Relaxed structures from a DFT study of these cases:
- an O vacancy with 2 N in place of 2 O beside it near the interface of amorphous Al2O3 on amorphous InGa3Zn2O8
- an O vacancy near the interface of amorphous Al2O3 on amorphous InGa3Zn2O8

They can include metastable forms and reference structures, such as a clean host or a free molecule. Learned potentials proposed many of the starting structures, and made any amorphous part.

A periodic cell (Al52Ga30In10N2O155Zn20), relaxed in HSE06:
269
Lattice="11 0 0 0 11 0 0 0 25.3497" pbc="T T T"
Ga 8.368 3.941 0.225
O 7.864 9.369 0.218
O 0.27 9.902 0.275
In 2.522 3.893 0.42
Zn 7.54 0.318 0.703
Zn 3.594 0.672 0.668
O 5.6 7.19 0.693
Ga 9.576 9.084 0.927
Ga 5.535 5.24 0.951
Ga 3.43 7.329 0.983
O 3.678 5.463 1.122
O 5.784 3.188 1.197
O 8.949 5.487 1.159
In 10.977 6.189 1.249
O 1.504 7.718 1.182
O 8.975 2.855 1.597
O 0.332 0.983 1.746
O 2.962 2.287 1.669
Zn 10.918 2.868 1.66
O 3.269 10.111 1.735
Zn 1.421 9.702 1.894
O 8.968 10.543 2.136
O 6.27 0.351 2.189
O 0.748 4.463 2.328
O 9.861 7.8 2.324
Ga 6.035 2.097 2.612
O 3.923 7.802 2.748
O 5.976 5.51 2.785
Zn 8.293 6.402 2.78
Ga 10.269 0.378 3.146
O 7.238 7.991 3.088
Zn 8.677 3.664 3.281
Ga 5.605 7.285 3.333
Ga 3.831 9.854 3.446
Ga 2.813 1.996 3.451
In 7.269 9.997 3.461
O 0.357 9.834 3.601
O 4.634 2.534 3.845
O 7.272 2.448 3.929
Zn 4.757 4.576 3.908
O 0.904 6.705 3.869
Ga 10.688 8.076 3.964
O 2.858 0.334 4.137
Ga 1.238 4.792 4.074
Zn 2.762 7.107 4.248
O 9.979 1.83 4.294
O 8.665 5.225 4.321
O 5.401 9.69 4.366
O 1.746 2.932 4.57
O 3.071 5.198 4.646
O 8.613 10.655 4.932
O 2.925 8.876 4.988
Zn 1.593 10.315 5.13
Ga 8.269 1.496 5.204
O 5.134 7.16 5.151
Ga 5.432 2.428 5.556
O 5.858 4.23 5.63
O 10.005 7.997 5.637
O 0.479 4.667 5.805
Zn 10.638 2.895 5.893
Ga 4.569 8.778 5.944
O 6.582 1.094 6.035
In 7.759 4.933 6.212
Zn 4.734 5.831 6.44
O 8.693 2.82 6.516
In 2.393 3.813 6.51
Zn 10.698 6.299 6.581
O 4.003 2.39 6.727
In 9.095 9.553 6.695
O 0.577 10.243 6.715
O 4.487 10.37 6.95
O 7.074 9.14 7.205
Ga 6.255 10.767 7.302
O 0.91 2.454 7.46
O 9.137 5.684 7.475
O 1.253 7.014 7.514
O 3.544 5.04 7.727
O 6.251 5.949 7.682
O 4.172 7.963 7.744
Zn 1.439 0.573 7.792
Ga 0.822 8.712 7.819
O 8.894 0.24 8.036
Ga 4.411 1.847 8.429
In 8.028 2.149 8.524
O 10.075 8.854 8.519
O 6.102 1.098 8.636
Ga 3.817 9.709 8.626
Zn 2.8 6.621 8.741
In 6.129 7.774 8.748
O 3.119 0.661 8.859
Ga 5.421 4.771 8.971
O 2.021 9.432 8.958
O 7.097 3.93 9.076
Ga 0.339 2.7 9.24
Zn 8.759 5.045 9.235
O 4.449 3.236 9.617
O 9.628 3.172 9.598
O 5.428 9.611 9.572
O 0.268 0.82 9.675
Ga 9.615 10.863 9.745
O 1.541 3.937 9.886
Ga 9.436 7.886 9.949
O 4.742 6.178 10.005
O 7.705 7.342 9.992
Zn 1.94 0.003 10.389
O 9.945 6.19 10.413
Zn 6.323 0.114 10.474
O 8.233 0.932 10.5
O 1.964 6.861 10.649
Ga 3.054 3.334 10.799
O 9.755 9.438 11.018
In 0.619 5.358 11.242
O 2.927 9.76 11.409
O 2.434 1.737 11.495
Zn 7.833 6.256 11.706
In 9.088 2.495 11.751
Ga 4.389 6.177 11.835
Ga 2.122 8.232 11.898
O 5.425 0.765 11.994
O 10.933 3.533 12.167
O 8.068 4.418 12.164
O 3.595 4.471 12.152
O 6.037 6.785 12.395
Zn 3.718 0.144 12.566
O 10.361 1.001 12.834
Ga 1.089 1.56 12.805
O 3.456 7.401 12.921
Ga 9.798 9.091 12.879
O 8.481 7.766 12.972
O 0.571 8.345 13.062
O 0.663 5.703 13.346
Ga 6.688 8.137 13.443
O 2.002 0.108 13.528
Ga 6.292 1.411 13.481
N 8.016 2.132 13.673
Zn 3.671 3.284 13.734
O 6.76 9.951 13.771
Al 8.076 4.04 13.869
Al 0.243 4.104 13.904
O 1.55 2.864 14.021
Al 0.62 7.103 14.371
N 4.969 2.104 14.502
O 9.582 10.016 14.479
Ga 9.436 1.068 14.572
O 9.645 4.113 14.633
Al 3.716 7.488 14.699
O 7.445 5.495 14.776
O 4.14 5.727 15.037
O 5.719 7.582 15.036
O 3.397 9.3 15.06
Al 2.053 10.531 15.142
O 2.068 6.926 15.322
O 10.213 7.347 15.434
Al 7.333 10.013 15.407
Al 5.818 5.751 15.558
O 10.63 2.002 15.844
O 3.141 3.555 15.801
Al 8.59 6.578 15.827
Al 1.529 2.594 15.882
O 0.803 4.374 15.886
Al 2.551 5.24 15.891
O 8.253 0.338 16.043
O 8.096 8.437 16.036
Al 10.008 9.077 16.024
O 0.725 9.707 16.021
O 2.294 1.002 16.08
Al 4.723 2.827 16.146
Al 9.928 3.653 16.4
O 5.875 9.826 16.429
O 5.825 4.197 16.53
Al 4.184 9.509 16.624
O 9.039 5.225 16.936
Al 6.275 8.12 16.887
O 8.178 2.898 16.959
O 6.856 6.411 17.081
O 4.344 7.819 17.184
Al 7.385 4.431 17.35
Al 8.059 1.253 17.524
O 4.451 1.944 17.629
O 2.662 5.46 17.642
O 3.013 10.256 17.599
Al 1.267 9.702 17.742
O 1.639 2.634 17.831
Al 2.806 1.089 17.908
O 10.263 9.173 18.047
O 10.42 3.531 18.212
Al 3.03 7.107 18.183
O 1.532 8.048 18.233
O 6.653 0.622 18.371
Al 1.329 4.422 18.364
O 9.48 0.894 18.529
O 6.886 8.517 18.513
O 1.014 0.256 18.588
Al 0.041 1.873 18.565
O 0.227 5.791 18.575
Al 9.577 5.112 18.935
Al 10.883 7.489 18.94
Al 7.378 6.85 18.977
O 7.601 4.854 19.069
O 9.118 6.929 19.063
Al 5.26 1.579 19.196
Al 9.574 10.306 19.336
Al 6.481 10.079 19.422
O 3.519 0.987 19.658
O 4.821 9.404 19.688
O 3.571 6.86 19.818
O 6.08 2.948 20.119
O 1.983 4.307 20.091
O 6.056 6.466 20.103
O 8.085 10.094 20.217
O 0.587 1.933 20.271
Al 1.095 0.185 20.481
Al 6.236 4.729 20.535
O 5.822 0.505 20.645
O 2.222 9.792 20.602
O 9.882 4.757 20.663
O 0.313 7.541 20.659
Al 5.017 7.879 20.66
Al 3.891 10.536 20.685
Al 3.047 5.546 20.846
O 10.558 10.341 20.762
Al 1.406 3.08 21.256
O 4.461 4.618 21.393
Al 6.675 1.865 21.481
Al 0.142 5.876 21.525
Al 1.843 8.194 21.541
O 6.372 8.626 21.602
O 1.894 6.29 21.943
O 3.694 8.238 21.907
Al 7.728 9.605 21.89
O 8.352 2.374 21.98
O 7.286 4.903 22.031
Al 8.984 4.26 22.146
O 1.101 0.427 22.278
O 2.77 2.479 22.265
O 0.485 4.013 22.395
O 4.012 10.975 22.488
Al 10.73 10.199 22.589
Al 4.224 3.409 22.667
O 9.868 6.073 22.747
O 9.207 9.079 22.715
O 5.718 2.484 22.845
O 7.213 0.115 22.856
Al 2.569 0.848 23.05
O 0.915 8.853 23.039
Al 6.66 5.783 23.446
O 5.092 6.414 23.407
Al 8.531 1.377 23.461
Al 9.329 7.498 23.548
Al 4.295 7.928 23.5
Al 5.477 10.825 23.515
O 10.033 0.492 23.869
O 9.326 3.813 23.946
O 7.662 7.129 24.033
Al 0.091 3.979 24.075
O 5.464 9.165 24.141
O 4.108 3.493 24.424
O 2.958 8.028 24.641
O 2.15 0.562 24.697
Al 5.769 2.604 24.769
O 6.696 4.601 24.832
Al 1.125 8.4 24.782
O 5.18 0.875 24.899
O 7.589 1.923 24.864
O 0.973 5.157 25.018
O 10.344 7.711 24.986
O 0.556 2.597 25.069
Al 6.651 8.203 25.057
Al 0.439 0.756 25.224

A periodic cell (Al52Ga30In10N2O155Zn20, charge -1, net moment 1 μB), relaxed in HSE06:
269
Lattice="11 0 0 0 11 0 0 0 25.3497" pbc="T T T"
Ga 8.369 3.936 0.222
O 7.863 9.351 0.233
O 0.279 9.898 0.276
In 2.526 3.893 0.393
Zn 7.537 0.296 0.693
Zn 3.587 0.69 0.675
O 5.623 7.183 0.73
Ga 5.539 5.231 0.94
Ga 9.583 9.078 0.93
Ga 3.432 7.327 0.978
O 3.682 5.461 1.114
O 5.779 3.177 1.191
O 8.947 5.487 1.151
In 10.976 6.186 1.247
O 1.509 7.714 1.181
O 8.981 2.857 1.594
O 0.337 0.987 1.739
O 2.962 2.312 1.675
Zn 10.931 2.875 1.661
O 3.28 10.123 1.736
Zn 1.436 9.708 1.887
O 8.986 10.54 2.137
O 6.285 0.347 2.188
O 9.882 7.799 2.338
O 0.73 4.479 2.354
Ga 6.056 2.094 2.607
O 3.933 7.818 2.736
O 5.993 5.502 2.775
Zn 8.312 6.41 2.78
Ga 10.286 0.383 3.147
O 7.255 7.998 3.098
Zn 8.697 3.67 3.28
Ga 5.618 7.284 3.285
Ga 3.855 9.878 3.443
Ga 2.834 2.027 3.459
In 7.295 10.005 3.467
O 0.387 9.848 3.601
O 7.297 2.438 3.921
O 4.664 2.536 3.851
Zn 4.788 4.57 3.907
O 0.963 6.733 3.885
Ga 10.731 8.085 3.965
O 2.882 0.361 4.127
Ga 1.269 4.821 4.083
O 10.017 1.847 4.288
O 8.694 5.235 4.311
Zn 2.821 7.131 4.282
O 5.426 9.747 4.37
O 1.77 2.959 4.583
O 3.112 5.208 4.649
O 8.658 10.672 4.92
O 2.966 8.915 4.995
O 5.136 7.206 5.116
Zn 1.627 10.348 5.128
Ga 8.312 1.514 5.204
Ga 5.482 2.439 5.56
O 5.916 4.241 5.613
O 10.057 8.026 5.639
O 0.534 4.711 5.824
Zn 10.69 2.93 5.899
Ga 4.622 8.838 5.942
O 6.642 1.123 6.072
In 7.815 4.972 6.222
Zn 4.817 5.851 6.393
O 8.745 2.855 6.49
In 2.439 3.855 6.529
Zn 10.775 6.351 6.619
O 4.049 2.432 6.731
In 9.141 9.579 6.691
O 0.665 10.296 6.736
O 4.542 10.429 6.962
O 7.12 9.173 7.203
Ga 6.31 10.803 7.369
O 0.956 2.508 7.475
O 9.21 5.712 7.467
O 1.347 7.076 7.527
O 6.325 6.007 7.623
O 3.639 5.085 7.711
O 4.244 8.04 7.743
Zn 1.48 0.638 7.826
Ga 0.912 8.776 7.842
O 8.928 0.275 8.026
Ga 4.459 1.917 8.442
In 8.065 2.201 8.488
O 10.146 8.891 8.469
Ga 3.884 9.778 8.649
O 6.144 1.169 8.659
Zn 2.94 6.705 8.694
In 6.196 7.815 8.749
O 3.175 0.718 8.875
Ga 5.477 4.822 8.936
O 7.149 3.99 9.035
O 2.095 9.467 9.027
Ga 0.39 2.755 9.277
Zn 8.83 5.122 9.254
O 9.657 3.212 9.532
O 4.499 3.297 9.637
O 5.523 9.704 9.567
O 0.324 0.862 9.675
Ga 9.651 10.94 9.743
O 1.657 3.966 9.846
O 4.889 6.284 9.934
O 7.822 7.295 9.912
Ga 9.53 7.92 9.896
O 10.192 6.277 10.258
Zn 2.058 0.099 10.446
O 8.25 0.988 10.484
Zn 6.299 0.255 10.569
O 2.314 6.918 10.71
Ga 3.121 3.328 10.854
O 9.796 9.479 10.959
In 0.816 5.453 11.14
O 2.402 1.785 11.545
O 3.096 9.86 11.453
In 9.077 2.578 11.686
Ga 4.309 6.385 11.728
Zn 7.714 6.392 11.692
O 5.342 1.094 11.988
O 10.901 3.638 11.956
Ga 2.25 8.361 11.954
O 3.595 4.635 12.069
O 8.153 4.598 12.105
O 5.969 6.975 12.345
Zn 3.856 0.129 12.776
O 10.33 1.111 12.801
Ga 9.822 9.101 12.8
Ga 1.111 1.498 12.883
O 8.442 7.865 12.924
O 0.625 8.33 12.955
O 3.453 7.463 13.055
O 0.821 5.652 13.245
Ga 6.125 1.984 13.428
Ga 6.666 8.246 13.506
O 2.018 0.06 13.582
N 7.994 2.317 13.583
Al 0.167 4.093 13.638
O 6.466 10.009 13.735
Zn 4.101 3.957 13.801
Al 8.14 4.178 13.801
O 1.335 2.872 14.064
Al 0.773 7.061 14.238
O 9.677 10.066 14.345
Ga 9.31 1.06 14.52
O 9.723 4.282 14.617
O 7.475 5.532 14.776
Al 3.746 7.474 14.87
N 5.318 1.37 14.994
O 4.212 5.655 14.998
O 5.784 7.578 15.09
O 3.353 9.282 15.119
O 10.335 7.283 15.199
Al 2.006 10.471 15.218
Al 6.383 10.897 15.245
O 2.092 6.784 15.327
O 3.238 3.443 15.593
Al 5.867 5.772 15.645
Al 8.814 6.452 15.678
O 10.522 1.976 15.821
Al 9.94 9 15.764
O 8.03 0.348 15.876
Al 1.456 2.535 15.866
Al 2.569 5.127 15.927
O 2.231 0.963 16.102
O 8.32 8.179 16.067
O 0.63 9.646 16.059
Al 4.758 2.647 16.18
O 0.867 4.289 16.192
Al 9.92 3.616 16.413
O 5.84 4.1 16.452
O 5.763 9.792 16.489
Al 6.638 8.223 16.703
Al 4.097 9.367 16.741
O 8.182 2.875 16.932
O 9.035 5.198 16.933
O 4.095 7.644 17.003
O 6.728 6.369 17.165
Al 7.372 4.396 17.337
Al 8.034 1.203 17.429
O 2.906 10.185 17.634
O 4.335 1.957 17.719
O 2.706 5.322 17.666
Al 1.131 9.605 17.808
O 1.587 2.533 17.855
Al 2.718 1.019 17.952
Al 1.242 4.355 18.248
Al 2.944 6.995 18.168
O 6.611 0.629 18.329
O 10.36 3.471 18.251
O 1.478 7.947 18.256
O 10.301 9.108 18.257
O 6.925 8.543 18.437
O 9.428 0.816 18.477
O 0.957 0.204 18.633
Al 10.988 1.817 18.594
O 0.183 5.741 18.612
Al 7.323 6.836 18.904
Al 9.534 5.059 18.978
Al 10.817 7.444 18.993
O 7.573 4.764 19.067
O 9.056 6.853 19.118
Al 5.201 1.548 19.225
Al 6.466 10.076 19.356
Al 9.54 10.269 19.381
O 3.465 0.901 19.704
O 4.822 9.354 19.664
O 3.556 6.824 19.798
O 6.029 2.914 20.141
O 1.946 4.263 20.054
O 6.053 6.446 20.085
O 8.03 10.059 20.231
O 0.535 1.892 20.306
Al 1.061 0.147 20.508
Al 6.231 4.703 20.506
O 5.813 0.468 20.63
Al 4.999 7.829 20.646
O 2.164 9.723 20.612
O 9.851 4.698 20.705
O 0.259 7.485 20.713
Al 3.844 10.436 20.693
Al 3.016 5.492 20.797
O 10.492 10.369 20.829
Al 1.4 3.054 21.231
O 4.447 4.609 21.387
Al 6.649 1.826 21.473
Al 0.135 5.812 21.545
Al 1.805 8.134 21.545
O 6.325 8.561 21.657
O 1.899 6.249 21.93
O 3.678 8.221 21.892
Al 7.685 9.555 21.894
O 8.322 2.342 21.983
O 7.257 4.879 22.032
O 2.769 2.449 22.249
Al 8.935 4.205 22.153
O 1.104 0.379 22.307
O 0.523 3.997 22.401
O 4.002 10.927 22.492
Al 4.216 3.39 22.648
Al 10.706 10.173 22.616
O 9.174 9.05 22.734
O 5.703 2.451 22.846
O 9.884 6.025 22.799
O 7.193 0.082 22.863
Al 2.573 0.829 23.047
O 0.889 8.813 23.052
Al 6.646 5.774 23.439
Al 8.511 1.344 23.461
O 5.077 6.402 23.457
Al 4.296 7.927 23.483
Al 5.464 10.804 23.522
Al 9.331 7.47 23.554
O 10.018 0.476 23.888
O 9.318 3.768 23.941
O 7.659 7.105 24.041
Al 0.082 3.983 24.064
O 5.456 9.152 24.167
O 4.106 3.484 24.41
O 2.962 8.027 24.638
O 2.153 0.575 24.703
Al 5.763 2.587 24.76
O 6.697 4.586 24.827
Al 1.126 8.389 24.787
O 5.168 0.862 24.901
O 7.577 1.901 24.865
O 0.967 5.154 25.021
O 10.336 7.706 25.003
O 0.554 2.604 25.069
Al 6.652 8.185 25.06
Al 0.438 0.759 25.219

A periodic cell (Al52Ga30In10N2O155Zn20, charge -2), relaxed in HSE06:
269
Lattice="11 0 0 0 11 0 0 0 25.3497" pbc="T T T"
Ga 8.373 3.942 0.226
O 7.867 9.341 0.234
O 0.275 9.893 0.274
In 2.521 3.89 0.395
Zn 7.554 0.287 0.699
Zn 3.573 0.697 0.675
O 5.639 7.18 0.752
Ga 5.538 5.224 0.938
Ga 9.584 9.066 0.939
Ga 3.417 7.325 0.977
O 3.682 5.462 1.102
O 5.768 3.165 1.189
O 8.95 5.492 1.155
O 1.503 7.712 1.18
In 10.981 6.179 1.26
O 8.982 2.859 1.592
O 0.328 0.973 1.742
O 2.953 2.314 1.683
Zn 10.935 2.864 1.672
O 3.275 10.124 1.726
Zn 1.427 9.729 1.891
O 8.994 10.533 2.137
O 6.298 0.34 2.185
O 0.733 4.471 2.367
O 9.894 7.795 2.351
Ga 6.07 2.086 2.606
O 3.934 7.823 2.721
O 6.002 5.492 2.767
Zn 8.324 6.404 2.8
O 7.267 7.999 3.095
Ga 10.283 0.374 3.172
Ga 5.625 7.283 3.246
Zn 8.724 3.657 3.297
Ga 3.853 9.877 3.432
Ga 2.849 2.032 3.472
In 7.309 10.006 3.48
O 0.401 9.85 3.617
O 7.317 2.424 3.914
O 4.683 2.522 3.857
Zn 4.815 4.556 3.916
O 0.985 6.73 3.883
Ga 10.755 8.083 3.976
O 2.879 0.358 4.116
Ga 1.29 4.817 4.097
O 10.036 1.868 4.286
O 8.708 5.228 4.32
Zn 2.847 7.128 4.286
O 5.431 9.758 4.349
O 1.79 2.959 4.6
O 3.135 5.206 4.633
O 8.711 10.679 4.902
O 2.98 8.921 4.984
O 5.14 7.216 5.081
Ga 8.333 1.516 5.211
Zn 1.648 10.356 5.159
Ga 5.507 2.424 5.572
O 5.948 4.228 5.608
O 10.085 8.027 5.648
O 0.564 4.72 5.842
Zn 10.71 2.938 5.945
Ga 4.644 8.855 5.923
O 6.67 1.102 6.066
In 7.842 4.975 6.248
Zn 4.845 5.855 6.356
O 8.766 2.855 6.492
In 2.453 3.84 6.56
O 4.078 2.436 6.742
Zn 10.819 6.368 6.651
In 9.196 9.596 6.703
O 0.711 10.295 6.777
O 4.571 10.451 6.938
O 7.166 9.183 7.174
Ga 6.334 10.8 7.408
O 0.979 2.512 7.51
O 9.252 5.713 7.48
O 6.355 6.035 7.577
O 1.395 7.096 7.554
O 3.681 5.092 7.681
O 4.275 8.068 7.71
Zn 1.475 0.633 7.931
Ga 0.962 8.791 7.91
O 8.98 0.281 8.034
Ga 4.498 1.949 8.462
In 8.103 2.212 8.502
O 10.183 8.882 8.48
Ga 3.919 9.802 8.626
O 6.183 1.207 8.652
Zn 3.007 6.721 8.681
In 6.238 7.831 8.714
O 3.235 0.731 8.893
Ga 5.499 4.848 8.907
O 7.172 4.022 8.982
O 2.149 9.495 9.088
Ga 0.424 2.774 9.345
Zn 8.889 5.127 9.277
O 9.678 3.228 9.527
O 5.595 9.75 9.488
O 4.519 3.34 9.64
O 0.373 0.873 9.705
O 1.68 4.041 9.812
Ga 9.699 10.971 9.769
O 4.884 6.333 9.86
O 7.843 7.282 9.9
Ga 9.545 7.928 9.91
O 10.247 6.304 10.265
O 8.282 1.009 10.476
Zn 2.294 0.171 10.571
Zn 6.305 0.299 10.593
O 2.376 7.02 10.743
Ga 3.133 3.389 10.858
O 9.789 9.488 10.965
In 0.884 5.501 11.156
O 2.325 1.89 11.504
Ga 4.211 6.482 11.646
O 3.279 9.894 11.567
In 9.079 2.576 11.715
Zn 7.676 6.388 11.685
O 10.892 3.672 11.919
O 5.362 1.14 11.97
O 3.504 4.758 12.014
Ga 2.284 8.477 12.029
O 8.158 4.613 12.101
O 5.908 6.971 12.289
O 10.343 1.107 12.797
Ga 9.799 9.107 12.801
Ga 1.138 1.496 12.9
O 8.377 7.9 12.905
O 0.623 8.36 12.968
Zn 4.185 0.002 13.116
O 3.434 7.489 13.102
O 0.791 5.666 13.244
Ga 6.03 2.192 13.409
Zn 4.586 4.168 13.542
Ga 6.585 8.216 13.477
O 2.025 0.045 13.566
N 7.984 2.306 13.597
Al 0.125 4.103 13.61
O 6.233 9.967 13.691
Al 8.087 4.165 13.796
O 1.253 2.874 14.084
Al 0.779 7.07 14.238
O 9.628 10.059 14.345
Ga 9.287 1.085 14.508
O 9.69 4.313 14.615
O 7.454 5.534 14.778
N 5.21 1.284 14.892
Al 3.729 7.458 14.903
O 4.198 5.633 14.992
O 5.767 7.551 15.087
O 3.324 9.289 15.123
O 10.321 7.277 15.172
Al 1.959 10.466 15.194
Al 6.334 10.896 15.205
O 2.076 6.76 15.342
O 3.156 3.403 15.661
Al 5.847 5.731 15.65
Al 8.82 6.411 15.651
Al 9.909 8.98 15.748
O 7.971 0.336 15.847
O 10.475 1.958 15.839
Al 1.462 2.544 15.867
Al 2.579 5.079 15.896
O 2.172 0.934 16.111
Al 4.68 2.602 16.091
O 8.306 8.139 16.069
O 0.599 9.623 16.054
O 0.812 4.279 16.235
Al 9.909 3.609 16.41
O 5.814 4.05 16.441
O 5.752 9.774 16.473
Al 6.617 8.198 16.688
Al 4.079 9.378 16.735
O 8.16 2.855 16.938
O 9.004 5.184 16.942
O 4.067 7.649 16.986
O 6.676 6.34 17.178
Al 7.336 4.362 17.336
Al 8.017 1.179 17.405
O 2.684 5.316 17.649
O 4.332 1.899 17.67
O 2.89 10.171 17.655
Al 1.109 9.594 17.801
Al 2.7 1.009 17.938
O 1.562 2.512 17.874
Al 2.917 6.983 18.146
Al 1.218 4.346 18.215
O 6.604 0.608 18.329
O 10.326 3.455 18.265
O 1.453 7.937 18.256
O 10.277 9.091 18.265
O 6.904 8.524 18.427
O 9.404 0.793 18.471
O 0.928 0.181 18.642
Al 10.966 1.804 18.589
O 0.162 5.728 18.629
Al 7.299 6.815 18.892
Al 9.512 5.04 18.973
Al 10.793 7.431 18.994
O 7.545 4.745 19.069
O 9.031 6.835 19.126
Al 5.186 1.536 19.192
Al 6.455 10.06 19.337
Al 9.521 10.255 19.382
O 3.451 0.907 19.696
O 4.815 9.345 19.671
O 3.538 6.817 19.781
O 1.934 4.25 20.046
O 6.002 2.904 20.132
O 6.036 6.437 20.089
O 8.009 10.032 20.233
O 0.51 1.875 20.312
Al 1.041 0.133 20.507
Al 6.215 4.694 20.498
O 5.789 0.46 20.623
Al 4.979 7.817 20.642
O 2.162 9.72 20.624
O 9.827 4.688 20.71
O 0.239 7.483 20.715
Al 3.841 10.45 20.682
Al 2.998 5.483 20.777
O 10.471 10.357 20.834
Al 1.386 3.043 21.218
O 4.43 4.608 21.388
Al 6.621 1.819 21.46
Al 0.117 5.802 21.534
Al 1.793 8.123 21.54
O 6.3 8.536 21.68
O 1.881 6.236 21.916
O 3.663 8.186 21.895
Al 7.664 9.532 21.894
O 8.299 2.325 21.981
O 7.24 4.865 22.032
O 2.757 2.437 22.245
Al 8.916 4.183 22.151
O 1.087 0.364 22.311
O 0.513 3.982 22.398
O 3.989 10.913 22.494
Al 4.2 3.383 22.644
Al 10.691 10.16 22.616
O 9.158 9.037 22.736
O 5.689 2.444 22.842
O 9.885 6.018 22.806
O 7.175 0.06 22.864
Al 2.559 0.818 23.043
O 0.876 8.801 23.053
Al 6.64 5.764 23.441
Al 8.487 1.321 23.455
O 5.071 6.387 23.494
Al 4.293 7.915 23.482
Al 5.449 10.79 23.526
Al 9.328 7.46 23.559
O 9.999 0.464 23.889
O 9.306 3.764 23.939
O 7.655 7.093 24.043
Al 0.071 3.979 24.059
O 5.447 9.14 24.179
O 4.096 3.476 24.408
O 2.956 8.023 24.636
O 2.14 0.577 24.703
Al 5.755 2.574 24.759
O 6.698 4.577 24.831
Al 1.118 8.384 24.788
O 5.15 0.856 24.897
O 7.565 1.883 24.863
O 0.959 5.145 25.025
O 10.33 7.699 25.01
O 0.537 2.599 25.071
Al 6.653 8.176 25.065
Al 0.423 0.755 25.219
